Relaxed structures from a DFT study of Br on Te's site at the coherent twin boundary on (111) in ZnTe (F-43m)

They can include metastable forms and reference structures, such as a clean host or a free molecule. Learned potentials proposed many of the starting structures, and made any amorphous part.

A guest at one site (BrTe119Zn120, charge +1), relaxed in r2SCAN:
240
Lattice="12.9704 -7.4884 0 0 14.9769 0 0 0 35.3345" pbc="T T T"
Te 6.488 -3.747 2.624
Te 10.813 -3.747 2.634
Te 0 -0.001 2.634
Te 4.324 -0.001 2.634
Te 8.65 -0.001 2.624
Te 2.162 3.744 2.634
Te 6.482 3.742 2.634
Te 10.807 3.742 2.624
Te 0 7.491 2.624
Te 4.325 7.491 2.624
Te 8.645 7.487 2.624
Te 2.162 11.237 2.634
Zn 6.491 -1.252 3.492
Zn 2.162 -1.245 3.503
Zn 10.811 -1.247 3.499
Zn 0.004 2.494 3.503
Zn 4.321 2.494 3.503
Zn 8.647 2.493 3.499
Zn 12.969 2.497 3.499
Zn 2.162 6.246 3.492
Zn 6.484 6.241 3.499
Zn 10.804 6.237 3.492
Zn 4.326 9.986 3.499
Zn 8.648 9.982 3.499
Te 6.496 -1.254 6.149
Te 10.799 6.234 6.149
Te 2.162 6.252 6.149
Te 12.957 -4.985 6.181
Te 10.809 -1.246 6.155
Te 4.338 2.504 6.181
Te 8.65 2.495 6.155
Te 12.969 2.494 6.155
Te 6.486 6.242 6.155
Te 4.326 9.983 6.155
Te 8.645 9.983 6.155
Te 2.162 13.713 6.181
Zn 2.162 1.248 6.885
Zn 4.346 -2.505 7.03
Zn 8.655 -2.501 7.044
Zn 6.504 1.232 7.031
Zn 10.809 1.248 7.045
Zn 0.005 5.016 7.031
Zn 4.32 5.015 7.03
Zn 8.639 4.987 7.044
Zn 12.949 4.984 7.03
Zn 2.162 8.745 7.044
Zn 6.486 8.736 7.045
Zn 10.791 8.721 7.031
Te 4.341 -2.481 9.693
Te 8.656 -2.501 9.704
Br 2.161 1.248 9.713
Te 6.48 1.225 9.693
Te 10.809 1.248 9.705
Te 0.022 4.999 9.694
Te 4.302 4.999 9.693
Te 8.638 4.987 9.704
Te 12.953 5.007 9.693
Te 2.162 8.746 9.704
Te 6.486 8.736 9.705
Te 10.814 8.713 9.694
Zn 12.843 -4.919 10.644
Zn 6.506 -1.26 10.622
Zn 10.81 -1.248 10.603
Zn 8.646 2.494 10.603
Zn 4.452 2.57 10.644
Zn 6.484 6.241 10.603
Zn 10.788 6.228 10.622
Zn 2.162 6.264 10.622
Zn -0.001 9.985 10.603
Zn 4.325 9.985 10.603
Zn 8.648 9.983 10.603
Zn 2.162 13.579 10.645
Te 2.162 -1.227 13.245
Te 10.815 -1.249 13.24
Te 0.019 2.485 13.244
Te 4.305 2.485 13.245
Te 8.643 2.491 13.24
Te 12.968 2.502 13.24
Te 6.479 6.239 13.24
Te 4.326 9.991 13.24
Te 8.651 9.979 13.24
Te 6.496 -1.255 13.25
Te 10.798 6.234 13.251
Te 2.162 6.253 13.25
Zn 10.807 -3.743 14.127
Zn 4.345 -0.012 14.141
Zn 8.656 -0.001 14.138
Zn 12.966 0.009 14.138
Zn 6.487 3.745 14.128
Zn 10.803 3.736 14.138
Zn 2.162 3.769 14.141
Zn 4.327 7.497 14.138
Zn 8.637 7.487 14.138
Zn 12.949 7.476 14.141
Zn 2.162 11.23 14.128
Zn 6.491 11.225 14.138
Te 6.488 -3.746 16.774
Te 10.813 -3.747 16.765
Te -0.001 0 16.773
Te 4.324 0 16.773
Te 8.65 -0.001 16.774
Te 2.162 3.745 16.773
Te 6.48 3.741 16.765
Te 10.806 3.742 16.774
Te 0 7.492 16.774
Te 4.324 7.492 16.774
Te 8.644 7.487 16.774
Te 2.162 11.238 16.765
Zn 8.651 -2.498 17.659
Zn 12.969 -2.493 17.661
Zn 2.161 1.248 17.661
Zn 6.489 1.248 17.661
Zn 10.808 1.248 17.667
Zn 4.325 4.996 17.661
Zn 8.643 4.99 17.659
Zn 12.968 4.989 17.661
Zn 2.161 8.741 17.659
Zn 6.485 8.737 17.667
Zn 10.805 8.736 17.661
Zn 4.325 12.478 17.661
Te 10.808 -6.24 20.299
Te 4.323 -2.496 20.299
Te 8.649 -2.497 20.299
Te 2.161 1.248 20.299
Te 6.485 1.248 20.299
Te 10.808 1.248 20.304
Te 0 4.993 20.299
Te 4.323 4.993 20.299
Te 8.644 4.991 20.299
Te 2.161 8.739 20.299
Te 6.485 8.737 20.304
Te 0 12.481 20.299
Zn 8.647 -4.992 21.188
Zn 2.161 -1.248 21.186
Zn 6.486 -1.249 21.184
Zn 10.809 -1.248 21.188
Zn -0.001 2.496 21.186
Zn 4.323 2.496 21.186
Zn 8.646 2.496 21.188
Zn 2.161 6.242 21.184
Zn 6.485 6.24 21.188
Zn 10.807 6.24 21.184
Zn 0 9.985 21.188
Zn 4.323 9.985 21.188
Te 8.647 -4.992 23.829
Te 2.161 -1.248 23.827
Te 6.485 -1.248 23.827
Te 10.809 -1.248 23.829
Te 0 2.496 23.828
Te 4.323 2.496 23.827
Te 8.646 2.496 23.829
Te 2.161 6.241 23.827
Te 6.485 6.24 23.829
Te 10.808 6.24 23.827
Te 0 9.985 23.829
Te 4.323 9.985 23.829
Zn 6.485 -3.744 24.716
Zn 10.809 -3.745 24.717
Zn -0.001 0 24.716
Zn 4.324 0 24.716
Zn 8.647 0 24.717
Zn 2.161 3.745 24.716
Zn 6.484 3.744 24.717
Zn 10.808 3.744 24.717
Zn 0 7.489 24.717
Zn 4.323 7.489 24.717
Zn 8.647 7.488 24.717
Zn 2.161 11.233 24.717
Te 6.486 -3.744 27.372
Te 10.809 -3.745 27.372
Te 0 0 27.372
Te 4.324 0 27.372
Te 8.647 0 27.372
Te 2.162 3.745 27.372
Te 6.485 3.744 27.372
Te 10.808 3.744 27.372
Te 0 7.489 27.372
Te 4.323 7.489 27.372
Te 8.647 7.488 27.372
Te 2.162 11.233 27.372
Zn 8.648 -4.993 28.255
Zn 2.162 -1.248 28.256
Zn 6.486 -1.248 28.257
Zn 10.809 -1.248 28.255
Zn 0.001 2.496 28.256
Zn 4.323 2.496 28.256
Zn 8.647 2.496 28.255
Zn 2.162 6.241 28.257
Zn 6.485 6.24 28.255
Zn 10.809 6.24 28.257
Zn 0 9.985 28.255
Zn 4.324 9.985 28.255
Te 8.648 -4.993 30.903
Te 2.162 -1.248 30.904
Te 6.486 -1.249 30.905
Te 10.81 -1.249 30.903
Te 0.001 2.496 30.904
Te 4.323 2.496 30.904
Te 8.646 2.495 30.903
Te 2.162 6.241 30.905
Te 6.484 6.24 30.903
Te 10.808 6.24 30.905
Te 0 9.985 30.903
Te 4.324 9.985 30.903
Zn 10.81 -6.241 31.78
Zn 4.324 -2.496 31.78
Zn 8.649 -2.497 31.78
Zn 2.162 1.248 31.78
Zn 6.485 1.248 31.78
Zn 10.809 1.248 31.777
Zn 0.001 4.992 31.78
Zn 4.323 4.992 31.78
Zn 8.646 4.991 31.78
Zn 2.162 8.738 31.78
Zn 6.485 8.736 31.777
Zn 0 12.481 31.78
Te 10.81 -6.242 34.434
Te 4.324 -2.495 34.434
Te 8.65 -2.498 34.433
Te 2.162 1.248 34.434
Te 6.485 1.247 34.434
Te 10.809 1.248 34.429
Te 0.001 4.992 34.434
Te 4.323 4.992 34.434
Te 8.644 4.99 34.433
Te 2.162 8.74 34.433
Te 6.486 8.736 34.429
Te 0 12.481 34.434
Zn 6.487 -3.745 35.303
Zn 10.812 -3.746 35.309
Zn 0.001 0 35.308
Zn 4.323 0 35.308
Zn 8.649 -0.001 35.303
Zn 2.162 3.743 35.308
Zn 6.482 3.742 35.309
Zn 10.808 3.743 35.303
Zn 0 7.49 35.303
Zn 4.324 7.49 35.303
Zn 8.646 7.487 35.303
Zn 2.162 11.236 35.309

A guest at one site (BrTe119Zn120, charge +1), relaxed in r2SCAN:
240
Lattice="12.9704 -7.4884 0 0 14.9769 0 0 0 35.3345" pbc="T T T"
Te 6.488 -3.745 2.626
Te 10.807 -3.745 2.626
Te 4.324 -0.014 2.647
Te 8.658 -0.006 2.62
Te 10.811 3.743 2.626
Te 2.15 3.751 2.647
Te 6.498 3.751 2.647
Te 0.001 7.491 2.626
Te 4.324 7.5 2.62
Te 8.647 7.491 2.626
Te 12.961 7.483 2.62
Te 2.16 11.232 2.626
Zn 4.324 2.496 3.354
Zn 8.648 -4.992 3.511
Zn 12.955 -5.008 3.495
Zn 6.508 -1.254 3.495
Zn 10.818 -1.253 3.509
Zn 8.664 2.48 3.495
Zn 10.801 6.235 3.509
Zn 2.168 6.263 3.494
Zn 6.48 6.263 3.494
Zn 0.001 9.985 3.511
Zn 4.324 9.995 3.509
Zn 2.14 13.723 3.495
Te 2.181 -1.253 6.147
Te 6.467 -1.253 6.147
Te 0.005 2.515 6.147
Te 8.643 2.515 6.147
Te 2.148 6.227 6.147
Te 6.5 6.227 6.147
Te 8.648 -4.992 6.161
Te 10.803 -1.245 6.158
Br 4.324 2.496 6.169
Te 10.815 6.244 6.158
Te 0 9.985 6.161
Te 4.324 9.978 6.158
Zn 10.81 -6.241 7.059
Zn 8.648 -2.496 7.059
Zn 12.953 -2.486 7.076
Zn 2.034 1.174 7.105
Zn 6.614 1.174 7.105
Zn 10.809 1.248 7.059
Zn 8.666 5.003 7.076
Zn 4.324 5.142 7.105
Zn 2.163 8.737 7.06
Zn 6.485 8.737 7.059
Zn 0 12.481 7.059
Zn 4.324 12.46 7.076
Te 10.81 -6.239 9.707
Te 8.646 -2.496 9.707
Te 12.966 -2.493 9.715
Te 10.808 1.249 9.707
Te 2.17 1.253 9.714
Te 6.477 1.253 9.714
Te 4.324 4.983 9.714
Te 8.652 4.995 9.715
Te 2.162 8.735 9.707
Te 6.485 8.735 9.707
Te 0.002 12.481 9.707
Te 4.324 12.475 9.715
Zn 8.647 -4.992 10.604
Zn 12.96 -4.986 10.607
Zn 6.485 -1.26 10.607
Zn 10.801 -1.244 10.609
Zn 4.323 2.496 10.619
Zn 8.657 2.502 10.607
Zn 2.151 6.246 10.607
Zn 6.496 6.246 10.607
Zn 10.816 6.245 10.609
Zn 0 9.985 10.604
Zn 4.323 9.976 10.609
Zn 2.162 13.717 10.607
Te 8.647 -4.992 13.24
Te 2.16 -1.246 13.241
Te 6.486 -1.246 13.241
Te 10.809 -1.248 13.243
Te 0.001 2.494 13.241
Te 4.323 2.496 13.245
Te 8.646 2.494 13.241
Te 2.164 6.241 13.241
Te 6.483 6.241 13.241
Te 10.808 6.24 13.243
Te 0 9.985 13.24
Te 4.323 9.985 13.243
Zn 6.486 -3.745 14.13
Zn 10.808 -3.745 14.13
Zn 4.323 -0.005 14.132
Zn 8.649 -0.001 14.133
Zn 2.158 3.747 14.132
Zn 6.489 3.747 14.132
Zn 10.809 3.744 14.13
Zn 0 7.489 14.13
Zn 4.323 7.491 14.133
Zn 8.647 7.489 14.13
Zn 12.968 7.487 14.133
Zn 2.161 11.232 14.13
Te 6.485 -3.743 16.769
Te 10.809 -3.745 16.769
Te 0 0 16.771
Te 4.323 0 16.77
Te 8.647 0 16.771
Te 2.162 3.744 16.77
Te 6.485 3.744 16.77
Te 10.808 3.744 16.769
Te 0 7.488 16.769
Te 4.323 7.489 16.771
Te 8.646 7.488 16.769
Te 2.161 11.233 16.769
Zn 10.807 -6.24 17.656
Zn 4.323 -2.496 17.656
Zn 8.647 -2.497 17.656
Zn 2.161 1.248 17.657
Zn 6.485 1.248 17.657
Zn 10.809 1.248 17.656
Zn -0.001 4.993 17.656
Zn 4.323 4.993 17.657
Zn 8.647 4.993 17.656
Zn 2.161 8.737 17.656
Zn 6.485 8.737 17.656
Zn -0.001 12.48 17.656
Te 10.808 -6.24 20.298
Te 4.323 -2.496 20.298
Te 8.647 -2.496 20.298
Te 2.162 1.248 20.299
Te 6.485 1.248 20.299
Te 10.809 1.248 20.298
Te 0 4.992 20.298
Te 4.323 4.992 20.299
Te 8.646 4.992 20.298
Te 2.161 8.737 20.298
Te 6.485 8.737 20.298
Te -0.001 12.481 20.298
Zn 8.647 -4.992 21.182
Zn 2.161 -1.248 21.181
Zn 6.485 -1.248 21.181
Zn 10.808 -1.248 21.181
Zn -0.001 2.496 21.181
Zn 4.323 2.496 21.182
Zn 8.647 2.496 21.181
Zn 2.161 6.241 21.181
Zn 6.485 6.241 21.181
Zn 10.808 6.24 21.181
Zn 0 9.985 21.182
Zn 4.323 9.985 21.181
Te 8.647 -4.992 23.827
Te 2.161 -1.248 23.827
Te 6.485 -1.248 23.827
Te 10.808 -1.248 23.827
Te 0 2.496 23.827
Te 4.323 2.496 23.827
Te 8.646 2.496 23.827
Te 2.162 6.241 23.827
Te 6.485 6.241 23.827
Te 10.808 6.241 23.827
Te 0 9.985 23.827
Te 4.323 9.985 23.827
Zn 6.485 -3.744 24.711
Zn 10.809 -3.744 24.711
Zn -0.001 0 24.712
Zn 4.323 0 24.711
Zn 8.647 0 24.712
Zn 2.161 3.744 24.711
Zn 6.485 3.744 24.711
Zn 10.808 3.744 24.711
Zn 0 7.488 24.711
Zn 4.323 7.489 24.712
Zn 8.646 7.488 24.711
Zn 2.162 11.233 24.711
Te 6.485 -3.743 27.371
Te 10.809 -3.744 27.371
Te -0.001 0 27.372
Te 4.324 0 27.371
Te 8.648 0 27.372
Te 2.162 3.744 27.371
Te 6.485 3.744 27.371
Te 10.808 3.744 27.371
Te 0.001 7.488 27.371
Te 4.324 7.49 27.372
Te 8.646 7.488 27.371
Te 2.162 11.234 27.371
Zn 8.647 -4.992 28.249
Zn 0 9.985 28.249
Zn 2.162 -1.247 28.252
Zn 6.485 -1.247 28.252
Zn 10.81 -1.249 28.252
Zn 0.001 2.496 28.252
Zn 4.324 2.497 28.251
Zn 8.647 2.496 28.252
Zn 2.162 6.24 28.252
Zn 6.485 6.24 28.252
Zn 10.807 6.24 28.252
Zn 4.324 9.987 28.252
Te 8.647 -4.992 30.9
Te 2.162 -1.247 30.904
Te 6.486 -1.247 30.904
Te 10.812 -1.25 30.904
Te 0.001 2.496 30.904
Te 4.324 2.496 30.903
Te 8.647 2.496 30.904
Te 2.163 6.241 30.904
Te 6.485 6.241 30.904
Te 10.806 6.239 30.904
Te 0 9.985 30.9
Te 4.324 9.988 30.904
Zn 10.808 -6.241 31.773
Zn 4.324 -2.492 31.779
Zn 8.649 -2.497 31.773
Zn 2.163 1.249 31.776
Zn 6.485 1.249 31.776
Zn 10.81 1.248 31.773
Zn 0.003 4.991 31.779
Zn 4.324 4.992 31.776
Zn 8.644 4.991 31.779
Zn 2.162 8.738 31.773
Zn 6.486 8.738 31.773
Zn -0.001 12.48 31.773
Te 4.324 -2.492 34.438
Te 8.649 -2.498 34.429
Te 2.162 1.248 34.436
Te 6.486 1.248 34.436
Te 10.812 1.247 34.429
Te 0.004 4.99 34.438
Te 4.324 4.993 34.436
Te 8.644 4.99 34.438
Te 12.969 4.991 34.429
Te 2.162 8.739 34.429
Te 6.486 8.739 34.429
Te 10.807 8.736 34.429
Zn 6.488 -3.743 35.303
Zn 10.81 -3.746 35.303
Zn 4.324 0.005 35.305
Zn 8.652 -0.002 35.297
Zn 2.166 3.742 35.305
Zn 6.482 3.742 35.305
Zn 10.809 3.742 35.303
Zn 0.003 7.49 35.303
Zn 4.324 7.494 35.297
Zn 8.645 7.489 35.303
Zn 12.966 7.486 35.297
Zn 2.16 11.234 35.303

A guest at one site (BrTe119Zn120, charge +1), relaxed in r2SCAN:
240
Lattice="12.9704 -7.4884 0 0 14.9769 0 0 0 35.3345" pbc="T T T"
Te 6.486 -3.743 2.628
Te 10.811 -3.746 2.628
Te 0 -0.001 2.627
Te 4.324 -0.001 2.629
Te 8.648 -0.001 2.627
Te 2.162 3.744 2.629
Te 6.486 3.744 2.629
Te 10.808 3.743 2.628
Te 0.002 7.487 2.628
Te 4.324 7.488 2.627
Te 8.646 7.487 2.628
Te 2.162 11.234 2.628
Zn 8.648 -4.993 3.5
Zn 2.161 -1.247 3.502
Zn 6.487 -1.247 3.502
Zn 10.81 -1.249 3.499
Zn 0.002 2.494 3.502
Zn 4.324 2.496 3.497
Zn 8.647 2.494 3.502
Zn 2.164 6.24 3.502
Zn 6.484 6.24 3.502
Zn 10.809 6.24 3.499
Zn 0.001 9.984 3.5
Zn 4.324 9.985 3.499
Te 8.647 -4.993 6.155
Te 2.162 -1.246 6.16
Te 6.486 -1.246 6.16
Te 10.808 -1.248 6.154
Te 0.002 2.494 6.16
Te 4.324 2.496 6.16
Te 8.646 2.494 6.16
Te 2.164 6.239 6.16
Te 6.483 6.239 6.16
Te 10.81 6.24 6.154
Te 0.001 9.984 6.155
Te 4.324 9.983 6.154
Zn 10.808 -6.241 7.033
Zn 8.649 -2.498 7.033
Zn 2.165 1.249 7.036
Zn 6.483 1.249 7.036
Zn 10.811 1.247 7.033
Zn -0.001 4.993 7.028
Zn 4.324 4.989 7.036
Zn 8.649 4.993 7.027
Zn 2.162 8.738 7.033
Zn 6.486 8.738 7.033
Zn 0 12.479 7.033
Zn 4.324 12.478 7.027
Te 10.807 -6.24 9.701
Te 8.648 -2.498 9.701
Te 12.961 -2.491 9.696
Te 2.15 1.241 9.723
Te 6.497 1.241 9.723
Te 10.811 1.248 9.701
Te 4.324 5.006 9.723
Te 8.657 4.997 9.696
Te 2.161 8.738 9.701
Te 6.487 8.737 9.701
Te 0 12.479 9.701
Te 4.324 12.47 9.696
Zn 4.324 2.496 10.44
Zn 8.647 -4.993 10.589
Zn 12.954 -4.977 10.574
Zn 6.48 -1.271 10.574
Zn 10.801 -1.244 10.589
Zn 8.664 2.511 10.574
Zn 2.14 6.246 10.574
Zn 6.507 6.246 10.574
Zn 10.817 6.244 10.589
Zn 0 9.984 10.589
Zn 4.324 9.975 10.589
Zn 2.167 13.706 10.574
Te 8.647 -4.993 13.237
Te 10.815 -1.252 13.237
Te 2.148 -1.236 13.225
Te 6.499 -1.236 13.225
Te 0.004 2.477 13.225
Br 4.323 2.496 13.237
Te 8.643 2.477 13.225
Te 2.18 6.246 13.225
Te 6.467 6.246 13.225
Te 10.803 6.237 13.236
Te 0 9.984 13.237
Te 4.324 9.991 13.237
Zn 6.486 -3.745 14.132
Zn 10.808 -3.745 14.131
Zn 8.665 -0.01 14.147
Zn 10.81 3.744 14.132
Zn 0 7.489 14.132
Zn 4.324 7.508 14.147
Zn 8.647 7.489 14.132
Zn 12.953 7.478 14.147
Zn 2.161 11.232 14.131
Zn 4.324 -0.15 14.177
Zn 2.033 3.819 14.177
Zn 6.616 3.819 14.177
Te 6.487 -3.739 16.77
Te 10.813 -3.749 16.77
Te 4.323 0.022 16.777
Te 8.657 -0.006 16.778
Te 2.181 3.733 16.777
Te 6.466 3.733 16.777
Te 10.805 3.739 16.77
Te 0.006 7.487 16.77
Te 4.324 7.5 16.778
Te 8.641 7.487 16.77
Te 12.96 7.482 16.778
Te 2.16 11.238 16.77
Zn 8.652 -2.503 17.668
Zn 12.968 -2.495 17.658
Zn 2.14 1.235 17.673
Zn 6.507 1.235 17.673
Zn 10.817 1.247 17.668
Zn 4.323 5.018 17.673
Zn 8.649 4.994 17.658
Zn 12.965 4.985 17.668
Zn 2.158 8.744 17.668
Zn 6.489 8.744 17.668
Zn 10.8 8.735 17.668
Zn 4.323 12.478 17.658
Te 4.323 -2.491 20.295
Te 8.65 -2.498 20.303
Te 2.161 1.247 20.304
Te 6.486 1.247 20.304
Te 10.811 1.246 20.303
Te 0.005 4.989 20.295
Te 4.323 4.993 20.304
Te 8.642 4.989 20.295
Te 12.968 4.991 20.303
Te 2.162 8.739 20.303
Te 6.485 8.739 20.303
Te 10.806 8.735 20.303
Zn 8.647 -4.992 21.195
Zn 12.966 -4.993 21.191
Zn 6.487 -1.252 21.191
Zn 10.812 -1.25 21.189
Zn 4.323 2.496 21.192
Zn 8.651 2.496 21.191
Zn 2.16 6.244 21.191
Zn 6.487 6.244 21.191
Zn 10.805 6.238 21.189
Zn 0 9.984 21.195
Zn 4.323 9.989 21.189
Zn 2.159 13.725 21.191
Te 8.647 -4.992 23.832
Te 2.162 -1.248 23.829
Te 6.485 -1.248 23.829
Te 10.811 -1.249 23.828
Te 0 2.496 23.829
Te 4.323 2.496 23.829
Te 8.647 2.496 23.829
Te 2.162 6.24 23.829
Te 6.485 6.24 23.829
Te 10.807 6.239 23.828
Te 0 9.984 23.832
Te 4.323 9.987 23.828
Zn 6.485 -3.744 24.722
Zn 10.809 -3.744 24.722
Zn 4.323 -0.001 24.721
Zn 8.648 -0.001 24.719
Zn 2.161 3.744 24.721
Zn 6.485 3.744 24.721
Zn 10.808 3.744 24.722
Zn 0 7.488 24.722
Zn 4.323 7.49 24.719
Zn 8.647 7.488 24.722
Zn 12.969 7.487 24.719
Zn 2.162 11.233 24.722
Te 6.485 -3.744 27.373
Te 10.809 -3.744 27.373
Te 0 -0.001 27.371
Te 4.324 0 27.372
Te 8.648 -0.001 27.371
Te 2.162 3.744 27.372
Te 6.486 3.744 27.372
Te 10.809 3.744 27.373
Te 0 7.488 27.373
Te 4.324 7.489 27.371
Te 8.647 7.488 27.373
Te 2.162 11.233 27.373
Zn 8.647 -4.993 28.26
Zn 2.162 -1.248 28.26
Zn 6.486 -1.248 28.26
Zn 10.809 -1.248 28.26
Zn 0.001 2.495 28.26
Zn 4.324 2.496 28.26
Zn 8.647 2.495 28.26
Zn 2.163 6.24 28.26
Zn 6.485 6.24 28.26
Zn 10.809 6.24 28.26
Zn 0 9.984 28.26
Zn 4.324 9.984 28.26
Te 8.647 -4.993 30.904
Te 2.162 -1.248 30.904
Te 6.486 -1.248 30.904
Te 10.809 -1.249 30.904
Te 0 2.495 30.904
Te 4.324 2.496 30.904
Te 8.647 2.495 30.904
Te 2.162 6.24 30.904
Te 6.485 6.24 30.904
Te 10.809 6.24 30.904
Te 0 9.984 30.904
Te 4.324 9.984 30.904
Zn 10.809 -6.241 31.784
Zn 4.324 -2.496 31.783
Zn 8.648 -2.497 31.784
Zn 2.162 1.248 31.783
Zn 6.486 1.248 31.783
Zn 10.809 1.248 31.784
Zn 0.001 4.992 31.783
Zn 4.324 4.992 31.783
Zn 8.647 4.992 31.783
Zn 2.162 8.736 31.784
Zn 6.486 8.736 31.784
Zn 0 12.48 31.784
Te 10.809 -6.241 34.433
Te 4.324 -2.496 34.433
Te 8.648 -2.497 34.433
Te 2.162 1.248 34.433
Te 6.486 1.248 34.433
Te 10.81 1.247 34.433
Te 0.001 4.992 34.433
Te 4.324 4.992 34.433
Te 8.647 4.992 34.433
Te 2.162 8.737 34.433
Te 6.486 8.737 34.433
Te 0 12.48 34.433
Zn 6.486 -3.744 35.31
Zn 10.81 -3.745 35.31
Zn 0.001 0 35.308
Zn 4.324 0 35.309
Zn 8.648 0 35.308
Zn 2.163 3.744 35.309
Zn 6.486 3.744 35.309
Zn 10.808 3.743 35.31
Zn 0.002 7.488 35.31
Zn 4.324 7.488 35.308
Zn 8.647 7.488 35.31
Zn 2.162 11.233 35.31
